Relaxed surfaces of CaNiAl2 (Cmcm)

Miller indices refer to the conventional cell with roughly a = 4.0 Å, b = 10.4 Å, c = 7.1 Å. A slab's termination, or an adsorbate's site, needn't be the most stable one. Unless it was free, the lattice is the bulk crystal's, which may come from another functional.

A (010) slab (12 Al, 6 Ca and 6 Ni atoms), relaxed in r2SCAN:
24
Lattice="4.0495 0 0 0 7.0398 0 0 0 29.6472" pbc="T T F"
Ca 0 5.28 7.724
Al 2.025 0.461 8.907
Al 2.025 3.059 8.907
Ni 0 1.76 9.305
Ni 2.025 5.28 9.827
Al 0 3.921 10.503
Al 0 6.638 10.503
Ca 2.025 1.76 11.752
Ca 2.025 5.28 12.751
Al 0 0.412 14.002
Al 0 3.108 14.002
Ni 2.025 1.76 14.521
Ni 0 5.28 15.126
Al 2.025 3.932 15.646
Al 2.025 6.628 15.646
Ca 0 1.76 16.896
Ca 0 5.28 17.896
Al 2.025 0.401 19.144
Al 2.025 3.119 19.144
Ni 0 1.76 19.82
Ni 2.025 5.28 20.342
Al 0 3.981 20.74
Al 0 6.579 20.74
Ca 2.025 1.76 21.923

A (112) slab (16 Al, 8 Ca and 8 Ni atoms), relaxed in r2SCAN:
32
Lattice="5.6045 0 0 -2.6785 10.3243 0 0 0 24.2463" pbc="T T F"
Al 3.055 1.175 7.643
Ca -0.406 3.65 7.949
Ni -0.666 9.38 7.935
Al -0.922 6.981 8.13
Ca 1.977 8.59 8.168
Al 2.524 5.331 8.404
Ni 2.206 3.004 8.878
Al 0.876 0.835 9.07
Al -0.955 8.773 10.166
Ni 3.457 6.623 10.26
Ca 3.627 0.975 10.737
Al 3.297 4.173 10.7
Ca 0.534 5.845 10.908
Al 0.934 2.69 10.953
Ni 0.639 0.244 11.443
Al 2.374 8.383 11.586
Al 3.231 6.018 12.661
Ni 2.039 3.832 12.804
Al 1.745 1.386 13.293
Ca -0.534 8.555 13.339
Ca 4.656 3.101 13.509
Al 2.308 10.227 13.546
Ni 2.148 7.777 13.986
Al 0.955 5.628 14.08
Al 1.803 3.241 15.176
Ni 0.472 1.072 15.368
Al 3.081 9.069 15.842
Ca 3.627 5.81 16.079
Al 0.922 7.42 16.116
Ca 3.085 0.427 16.297
Ni 0.666 5.021 16.311
Al -0.376 2.901 16.603

A (130) slab (16 Al, 8 Ca and 8 Ni atoms), relaxed in r2SCAN:
32
Lattice="7.0398 0 0 0 8.013 0 0 0 24.7386" pbc="T T F"
Ni 5.28 6.387 7.844
Ca 5.28 3.513 7.992
Al 3.938 0.243 8.522
Al 6.621 0.243 8.522
Al 0.443 5.727 8.459
Al 3.077 5.727 8.459
Ca 1.76 2.735 8.844
Ni 1.76 7.631 9.296
Ni 5.28 1.605 10.047
Ca 5.28 6.46 10.707
Al 0.42 0.845 10.994
Al 3.1 0.845 10.994
Al 3.931 3.458 11.068
Al 6.629 3.458 11.068
Ca 1.76 5.819 11.524
Ni 1.76 2.708 11.929
Ni 5.28 4.628 12.81
Ca 5.28 1.517 13.214
Al 0.411 3.878 13.671
Al 3.109 3.878 13.671
Al 3.94 6.491 13.744
Al 6.62 6.491 13.744
Ca 1.76 0.875 14.031
Ni 1.76 5.731 14.692
Ni 5.28 7.718 15.443
Ca 5.28 4.601 15.895
Al 0.418 7.093 16.216
Al 3.101 7.093 16.216
Al 3.963 1.609 16.279
Al 6.597 1.609 16.279
Ca 1.76 3.823 16.747
Ni 1.76 0.949 16.894

A (113) slab (24 Al, 12 Ca and 12 Ni atoms), relaxed in r2SCAN:
48
Lattice="5.6045 0 0 -1.2155 13.3373 0 0 0 26.1823" pbc="T T F"
Ca 2.417 12.997 7.398
Al 4.079 10.137 7.847
Al 1.013 1.301 8.105
Al 3.224 2.914 8.152
Ni -0.574 12.284 8.183
Al 4.432 7.529 8.305
Ca 0.538 4.556 8.433
Ni 3.505 5.321 8.379
Ca 1.058 9.82 9.394
Al 2.41 6.838 9.851
Ni 3.649 9.017 10.059
Al 3.921 11.474 10.134
Al 0.585 13.008 10.137
Ni 1.987 2.161 10.179
Al 3.195 4.282 10.456
Ca 4.653 1.264 10.682
Ca -0.49 6.664 11.465
Al 0.9 3.649 11.771
Ni 2.129 5.805 12.046
Al 2.422 8.282 12.087
Al -0.893 9.806 12.116
Ni -0.639 12.274 12.176
Al 1.729 1.11 12.397
Ca 1.996 11.403 12.687
Ca 3.609 3.46 13.496
Al 5.091 0.416 13.785
Ni 0.639 2.589 14.007
Al 0.893 5.057 14.066
Al 3.183 6.581 14.095
Ni 3.475 9.058 14.137
Al -0.9 11.214 14.411
Ca 0.49 8.199 14.717
Ca 2.167 0.262 15.5
Al 2.41 10.581 15.726
Al 5.02 1.855 16.045
Al 1.684 3.389 16.048
Ni 3.618 12.702 16.003
Ni 1.955 5.846 16.124
Al 3.194 8.025 16.332
Ca 4.546 5.044 16.788
Ca -0.538 10.308 17.749
Ni 2.1 9.542 17.803
Al 1.172 7.335 17.878
Ni 0.574 2.579 17.999
Al 2.381 11.949 18.03
Al 0.203 0.225 18.077
Al 1.526 4.726 18.335
Ca 3.188 1.867 18.784

A (041) slab (20 Al, 10 Ca and 10 Ni atoms), relaxed in r2SCAN:
40
Lattice="4.0495 0 0 2.0248 15.0181 0 0 0 26.0356" pbc="T T F"
Al 2.024 13.777 7.671
Ni 4.049 1.24 7.929
Al 2.024 2.567 7.957
Ca 4.049 8.904 8.042
Ca 4.049 5.032 8.195
Ni 4.049 12.686 8.491
Al 2.024 0.072 8.625
Al 2.024 11.329 8.563
Al 2.024 7.154 9.852
Ni 2.025 9.588 10.219
Al 4.049 11.059 10.342
Ca 4.05 2.172 10.462
Al 2.025 4.651 10.842
Ni 4.049 6.067 10.816
Ca 2.025 13.527 10.761
Al 4.05 8.499 11.149
Al 2.025 0.562 12.465
Ni 2.024 3.003 12.675
Al 4.05 4.471 12.676
Ca 2.024 10.572 12.946
Ca 2.025 6.939 13.089
Al 4.049 13.04 13.359
Ni 2.025 14.507 13.36
Al 4.049 1.931 13.571
Al 4.049 9.012 14.887
Ni 4.05 11.444 15.219
Al 2.025 12.86 15.193
Ca 2.025 3.984 15.275
Ca 2.025 0.32 15.574
Al 4.05 6.452 15.694
Ni 2.025 7.923 15.817
Al 2.025 10.357 16.184
Al 4.05 2.421 17.411
Ni 4.05 4.825 17.544
Al 2.025 6.182 17.472
Ca 4.05 12.479 17.84
Ca 4.05 8.607 17.994
Ni 2.025 1.253 18.106
Al 2.025 14.944 18.079
Al 2.025 3.734 18.365

A (111) slab (16 Al, 8 Ca and 8 Ni atoms), relaxed in r2SCAN:
32
Lattice="5.6045 0 0 1.463 7.9885 0 0 0 27.5731" pbc="T T F"
Al 1.065 4.564 7.704
Ca 3.693 2.708 7.773
Al 1.487 0.302 8.085
Ni 0.735 2.47 8.724
Ni 1.931 6.356 8.959
Al 5.023 0.474 9.637
Ca 4.603 5.875 9.71
Al 1.82 4.162 10.187
Al 5.066 2.877 10.811
Ca 2.168 1.171 11.142
Al 1.74 6.559 11.364
Ni 4.805 0.695 12.052
Ni 6.155 4.571 12.249
Al 5.081 6.673 12.86
Ca 3.194 4.096 13.152
Al 5.877 2.423 13.384
Al 3.621 1.06 14.189
Ca 2.163 7.376 14.421
Al 5.881 4.799 14.714
Ni 4.806 6.901 15.324
Ni 4.693 2.788 15.521
Al 3.617 4.912 16.209
Ca 1.726 2.312 16.431
Al 4.433 0.606 16.762
Al 3.537 7.31 17.386
Al 4.475 3.009 17.936
Ca 6.358 5.596 17.863
Ni 3.426 5.116 18.614
Ni 3.159 1.013 18.849
Al 2.407 3.181 19.488
Ca 0.201 0.775 19.8
Al 4.292 6.908 19.869

A (223) slab (28 Al, 14 Ca and 14 Ni atoms), relaxed in r2SCAN:
56
Lattice="5.6045 0 0 -1.2155 18.0709 0 0 0 25.3878" pbc="T T F"
Al 3.05 1.611 7.644
Ca 5.198 4.028 7.692
Al 2.558 5.83 7.969
Ni 0.798 17.641 8.253
Ni 2.224 3.601 8.621
Ca 3.449 16.897 8.585
Al 0.548 15.294 8.771
Al 4.49 9.43 9.032
Ca 1.04 11.957 9.054
Al 0.898 1.481 9.159
Al 3.967 13.704 9.262
Ni 3.43 7.366 9.537
Ni 3.674 11.441 10.034
Ca 0.497 6.738 10.22
Al 3.32 4.99 10.345
Al 2.36 9.314 10.523
Al 0.521 17.341 10.554
Al 0.95 3.607 10.75
Ca 3.631 1.86 10.77
Ni -0.697 15.238 10.923
Ni 0.657 1.245 11.57
Al -0.86 12.88 11.691
Ca 1.991 14.564 11.679
Al 3.218 7.143 11.951
Al 3.834 17.177 12.006
Ca -0.519 9.731 12.146
Al 2.391 11.437 12.138
Ni 2.05 4.997 12.438
Ni 2.091 9.091 12.95
Al 1.75 2.65 13.25
Ca 4.661 4.357 13.242
Al 0.924 6.945 13.436
Al -0.908 14.981 13.382
Al 5.001 1.208 13.697
Ca 0.935 17.595 13.709
Ni 3.484 12.842 13.818
Ni 3.623 16.921 14.465
Al 3.191 10.48 14.638
Ca 0.511 12.228 14.618
Al 2.405 14.818 14.834
Al 1.781 4.773 14.865
Al 0.822 9.097 15.042
Ca 3.645 7.35 15.168
Ni 0.468 2.647 15.353
Ni 0.712 6.721 15.851
Al 0.175 0.383 16.126
Al 3.243 12.606 16.229
Ca 3.102 2.131 16.334
Al 5.256 4.658 16.356
Al 2.378 16.864 16.617
Ni 1.917 10.487 16.767
Ca -0.523 15.262 16.803
Ni 2.128 14.518 17.135
Al 1.584 8.257 17.419
Ca 4.548 10.059 17.696
Al 1.091 12.476 17.744

A (021) slab (12 Al, 6 Ca and 6 Ni atoms), relaxed in r2SCAN:
24
Lattice="4.0495 0 0 2.0248 8.7675 0 0 0 26.354" pbc="T T F"
Ca 4.05 1.629 7.548
Al 4.05 7.945 7.95
Ni 2.025 6.637 8.295
Al 2.025 4.135 8.613
Al 4.05 5.688 9.258
Ni 4.05 3.305 9.736
Al 2.025 1.932 10.153
Ca 2.025 8.205 10.483
Ca 2.025 4.759 11.704
Al 4.05 2.254 11.947
Ni 2.025 0.921 12.396
Al 4.05 7.26 12.803
Al 4.05 0.125 13.551
Ni 2.025 6.464 13.958
Al 4.05 5.131 14.407
Ca 2.025 2.626 14.65
Ca 4.05 7.948 15.871
Al 2.025 5.453 16.201
Ni 4.05 4.079 16.618
Al 4.05 1.697 17.096
Al 2.025 3.25 17.741
Ni 2.025 0.748 18.059
Al 2.025 8.207 18.404
Ca 4.05 5.756 18.806

A (031) slab (28 Al, 14 Ca and 14 Ni atoms), relaxed in r2SCAN:
56
Lattice="4.0495 0 0 0 23.5641 0 0 0 25.6984" pbc="T T F"
Al 0 1.206 7.712
Ca 2.025 3.675 7.757
Al 2.025 20.912 7.757
Ni 2.025 23.415 7.785
Ca 0 16.017 8.572
Al 0 22.315 8.572
Ni 0 19.895 8.666
Al 2.025 18.526 8.854
Ca 0 12.18 9.241
Al 0 5.918 9.274
Al 2.025 9.728 9.35
Ni 0 8.419 9.45
Ca 2.025 0.987 10.228
Ni 2.025 4.888 10.226
Al 2.025 7.301 10.214
Al 0 3.471 10.372
Al 2.025 14.453 10.576
Al 0 18.411 10.628
Ni 2.025 16.937 10.676
Ca 2.025 20.931 10.841
Ni 0 13.493 11.725
Al 0 15.946 11.674
Ca 0 9.578 11.91
Al 2.025 12.089 11.914
Al 2.025 3.478 12.212
Al 0 23.155 12.349
Ni 0 2.042 12.371
Ca 0 5.989 12.436
Al 2.025 1.053 13.35
Ca 2.025 18.22 13.262
Ni 2.025 22.167 13.328
Al 0 20.731 13.486
Al 0 12.119 13.784
Ca 2.025 14.631 13.788
Al 2.025 8.262 14.024
Ni 2.025 10.715 13.974
Ca 0 3.277 14.858
Ni 0 7.271 15.022
Al 2.025 5.797 15.07
Al 0 9.756 15.123
Al 2.025 20.738 15.327
Al 0 16.908 15.485
Ni 0 19.321 15.472
Ca 0 23.222 15.471
Ni 2.025 15.79 16.248
Al 0 14.48 16.349
Al 2.025 18.29 16.424
Ca 2.025 12.029 16.457
Al 0 5.683 16.844
Ni 2.025 4.314 17.032
Al 2.025 1.894 17.127
Ca 2.025 8.192 17.127
Ni 0 0.794 17.914
Al 0 3.296 17.942
Ca 0 20.533 17.941
Al 2.025 23.003 17.987

A (152) slab (28 Al, 14 Ca and 14 Ni atoms), relaxed in r2SCAN:
56
Lattice="8.9983 0 0 -3.6851 10.0783 0 0 0 27.3366" pbc="T T F"
Ca 8.034 1.003 7.719
Al -2.654 8.559 8.478
Ni 0.665 3.146 8.746
Al 7.454 3.917 8.84
Al 0.481 5.591 8.808
Ni -1.839 6.37 9.034
Ca 3.447 7.225 9.149
Al 1.696 1.005 9.217
Ca 0.039 8.56 9.902
Al 5.465 4.975 10.078
Ni 5.131 9.679 10.227
Al 6.514 0.229 10.421
Ni 6.195 2.676 10.511
Al -0.421 2.072 10.552
Ca 2.523 3.748 10.709
Al 6.12 7.456 10.918
Al 4.399 1.317 11.576
Ca -0.9 5.014 11.686
Ni 4.271 6.055 11.839
Al 1.927 6.709 12.01
Al 3.95 8.506 12.082
Ni 1.57 9.151 12.176
Ca 1.523 0.152 12.43
Al 5.165 3.788 12.452
Al -0.208 7.815 13.237
Ca 7.131 1.406 13.258
Ni 3.35 2.448 13.478
Al 1.002 3.115 13.623
Al 3.051 4.912 13.714
Ni 0.703 5.579 13.859
Al 4.261 0.212 14.099
Ca 5.921 6.621 14.078
Al -1.111 4.239 14.884
Ca 2.53 7.875 14.907
Ni -1.202 8.953 15.161
Al 2.126 1.318 15.326
Al 5.417 9.599 15.254
Ni -0.218 1.972 15.498
Ca 4.953 3.013 15.651
Al -0.346 6.71 15.761
Al 6.932 0.571 16.418
Ca 1.53 4.279 16.627
Ni 6.856 5.351 16.826
Al 4.474 5.955 16.784
Al -2.461 7.798 16.916
Ni 4.235 8.426 17.11
Al 7.586 3.051 17.259
Ca 0.329 9.545 17.435
Al 2.358 7.021 18.12
Ca 0.607 0.801 18.188
Ni 5.892 1.656 18.302
Al 3.573 2.435 18.528
Al 5.598 4.109 18.497
Ni 3.389 4.88 18.591
Al 3.022 9.545 18.858
Ca 5.017 7.023 19.618

A (132) slab (20 Al, 10 Ca and 10 Ni atoms), relaxed in r2SCAN:
40
Lattice="8.013 0 0 -1.8734 8.8011 0 0 0 24.9455" pbc="T T F"
Ca 0.421 1.019 7.543
Al 5.261 2.462 7.989
Ni 3.389 0.897 8.087
Al 5.951 6.699 8.172
Al 0.463 7.567 8.51
Al 2.774 3.111 8.596
Ni 4.684 4.728 8.698
Ca -0.324 4.37 8.938
Ca 3.466 8.301 9.498
Ni -1.478 8.106 10.049
Al 2.73 5.264 10.118
Al 2.283 0.908 10.168
Al 7.665 1.517 10.688
Ni 1.482 3.183 10.687
Al 5.351 5.969 10.651
Ca 4.64 2.894 11.11
Ca 0.351 6.768 11.719
Ni 3.441 6.489 12.098
Al 5.304 8.147 12.23
Al -0.371 3.698 12.272
Al 2.244 4.394 12.674
Al 2.709 8.746 12.716
Ni 6.445 1.603 12.847
Ca 1.523 1.324 13.226
Ca 5.246 5.198 13.836
Al 4.535 2.123 14.295
Ni 0.391 4.908 14.259
Al 2.221 6.575 14.257
Al 7.156 2.827 14.828
Al -0.409 7.184 14.777
Ni 1.478 8.787 14.897
Ca 4.547 8.592 15.447
Ca 2.197 3.722 16.008
Ni 5.203 3.364 16.247
Al -0.901 4.981 16.349
Al 1.41 0.525 16.435
Al 3.936 1.393 16.773
Ni -1.516 7.195 16.859
Al 4.625 5.63 16.957
Ca 1.452 7.073 17.402

A (133) slab (24 Al, 12 Ca and 12 Ni atoms), relaxed in r2SCAN:
48
Lattice="8.013 0 0 1.1964 10.5988 0 0 0 24.8535" pbc="T T F"
Al 6.11 9.115 7.673
Al 7.899 2.202 7.879
Ca 8.404 5.503 7.887
Ni 6.481 0.283 8.035
Ca 2.676 10.215 8.029
Al 2.325 3.004 8.362
Ni 3.402 5.157 8.418
Al 5.237 6.759 8.474
Al 2.741 7.22 9.33
Al 4.583 0.421 9.486
Ca 5.375 3.526 9.453
Ni 4.575 8.863 9.601
Ni 0.385 3.225 10.005
Ca 7.709 8.473 10.066
Al 7.25 0.978 10.16
Al 2.276 4.749 10.437
Al 7.676 5.25 11.077
Ca 2.226 1.577 11.321
Al 2.693 9.071 11.255
Ni 1.515 6.865 11.418
Ni 5.327 1.226 11.665
Ca 4.652 6.519 11.688
Al 5.288 9.677 11.803
Al 7.186 2.815 12.145
Al 4.574 3.315 12.708
Al 7.669 7.052 13.05
Ni 6.433 4.905 13.189
Ca 8.304 10.21 13.165
Ni 3.428 9.864 13.436
Ca 1.521 4.553 13.533
Al 2.25 7.658 13.598
Al 4.084 0.881 13.777
Al 1.471 1.382 14.416
Al 4.51 5.152 14.693
Ni 3.361 2.906 14.849
Ca 5.247 8.256 14.787
Ni 8.382 7.867 15.252
Ca 6.385 2.604 15.4
Al 7.176 5.71 15.367
Al 2.202 9.509 15.524
Ni 0.345 0.973 16.436
Al 7.719 9.971 16.379
Al 1.422 3.126 16.492
Ni 5.278 5.848 16.819
Ca 2.267 6.514 16.825
Ca 3.356 0.627 16.967
Al 3.861 3.929 16.975
Al 6.846 7.614 17.18
